Relaxed surfaces of K3InSb2 (Ibam)

Miller indices refer to the conventional cell with roughly a = 8.3 Å, b = 15.2 Å, c = 7.4 Å. A slab's termination, or an adsorbate's site, needn't be the most stable one. Unless it was free, the lattice is the bulk crystal's, which may come from another functional.

A (010) slab (4 In, 12 K and 8 Sb atoms), relaxed in r2SCAN+rVV10:
24
Lattice="7.3781 0 0 0 8.2427 0 0 0 28.6096" pbc="T T F"
K 3.689 1.656 7.845
K 0 6.587 7.845
Sb 0 1.631 8.876
Sb 3.689 6.612 8.876
In 1.845 0 10.463
In 5.534 0 10.463
K 1.845 4.121 10.493
K 5.534 4.121 10.493
Sb 3.689 1.629 12.03
Sb 0 6.614 12.03
K 0 1.667 13.161
K 3.689 6.576 13.161
K 3.689 2.454 15.449
K 0 5.788 15.449
Sb 0 2.493 16.58
Sb 3.689 5.75 16.58
K 1.845 0 18.116
K 5.534 0 18.116
In 1.845 4.121 18.147
In 5.534 4.121 18.147
Sb 3.689 2.491 19.734
Sb 0 5.752 19.734
K 0 2.466 20.764
K 3.689 5.777 20.764

A (121) slab (6 In, 18 K and 12 Sb atoms), relaxed in r2SCAN+rVV10:
36
Lattice="9.4585 0 0 0.7139 11.0394 0 0 0 29.4474" pbc="T T F"
K 4.644 1.059 8.063
K 1.398 9.036 8.911
K 7.399 3.831 8.959
In 7.262 9.033 9.64
Sb 7.835 0.521 9.847
Sb 8.673 6.746 10.159
Sb 4.552 9.613 10.217
Sb 4.148 3.358 10.653
K 5.442 6.389 11.191
In 5.349 0.859 11.375
K 1.578 1.255 11.625
K 1.79 6.014 12.27
K 8.322 9.286 12.916
K 7.595 3.518 13.041
In 4.035 3.433 13.572
K 4.355 8.985 13.63
Sb 5.413 0.929 14.231
Sb 1.386 3.585 14.739
Sb 5.307 5.845 14.709
Sb 1.28 8.5 15.216
K 2.338 0.445 15.818
In 2.658 5.997 15.876
K 8.556 5.911 16.406
K 7.83 0.143 16.531
K 4.903 3.415 17.177
K 5.115 8.174 17.823
In 1.344 8.571 18.072
K 1.251 3.041 18.257
Sb 2.544 6.071 18.795
Sb 2.855 10.856 19.23
Sb 7.478 2.683 19.288
Sb 8.316 8.909 19.6
In 8.889 0.397 19.807
K 5.295 0.394 20.536
K 8.752 5.598 20.488
K 2.049 8.37 21.385

A (141) slab (8 In, 24 K and 16 Sb atoms), relaxed in r2SCAN+rVV10 with the first 24 atoms held:
48
Lattice="11.0624 0 0 4.3103 13.4073 0 0 0 30.6876" pbc="T T F"
K 1.841 1.01 12.984
In 7.372 1.01 12.984
Sb 11.665 11.507 13.112
Sb 6.779 11.033 13.443
K 12.312 5.012 13.469
K 7.353 4.592 13.762
K 9.241 8.58 13.779
Sb 9.815 2.14 14.099
K 4.282 8.16 14.072
Sb 4.929 1.666 14.429
In 9.222 12.163 14.557
K 14.753 12.163 14.557
In 6.761 9.909 16.13
K 12.293 9.909 16.13
Sb 6.744 6.998 16.258
K 7.391 0.504 16.615
Sb 12.92 6.525 16.589
K 2.432 0.084 16.908
K 4.32 4.072 16.925
K 10.423 3.652 17.218
Sb 9.204 11.039 17.245
Sb 4.318 10.565 17.575
In 4.301 7.655 17.703
K 9.832 7.655 17.703
K 9.699 3.56 8.039
K 6.716 5.841 9.74
Sb 1.211 2.344 9.876
In 12.567 5.146 10.142
Sb 7.433 2.095 10.281
K 14.178 13.067 10.703
K 12.12 8.777 10.824
Sb 9.943 6.041 10.902
Sb 3.65 6.585 11.046
K 9.134 12.723 11.021
K 4.364 3.208 11.233
In 9.881 3.167 11.404
In 1.792 5.498 19.284
K 7.309 5.456 19.455
Sb 8.023 2.08 19.641
K 6.85 9.349 19.667
Sb 1.73 2.624 19.786
K 14.926 13.295 19.864
K 12.868 9.004 19.985
Sb 4.24 6.57 20.407
In 10.169 3.519 20.545
Sb 10.461 6.321 20.811
K 4.957 2.824 20.948
K 1.974 5.104 22.648

A (110) slab (4 In, 12 K and 8 Sb atoms), relaxed in r2SCAN+rVV10:
24
Lattice="7.3781 0 0 3.689 8.7095 0 0 0 30.0828" pbc="T T F"
K 5.216 8.062 8.119
K 3.775 2.818 8.677
Sb 7.378 2.211 9.164
Sb 7.386 8.403 10.672
K 7.372 4.943 11.346
In 1.806 1.786 11.392
In 5.571 1.806 11.405
K 3.502 7.388 11.464
Sb 3.693 3.962 11.992
Sb 7.367 1.34 13.636
K 3.668 0.308 14.089
K 1.866 3.891 15.041
K 5.512 3.91 15.042
K 3.71 7.493 15.994
Sb 7.39 6.461 16.447
Sb 3.685 3.838 18.091
K 3.876 0.413 18.618
K 7.384 2.858 18.736
In 5.572 6.015 18.691
In 9.185 5.995 18.678
Sb 3.681 8.108 19.411
Sb 7.378 5.59 20.919
K 3.603 4.983 21.405
K 5.851 8.448 21.964
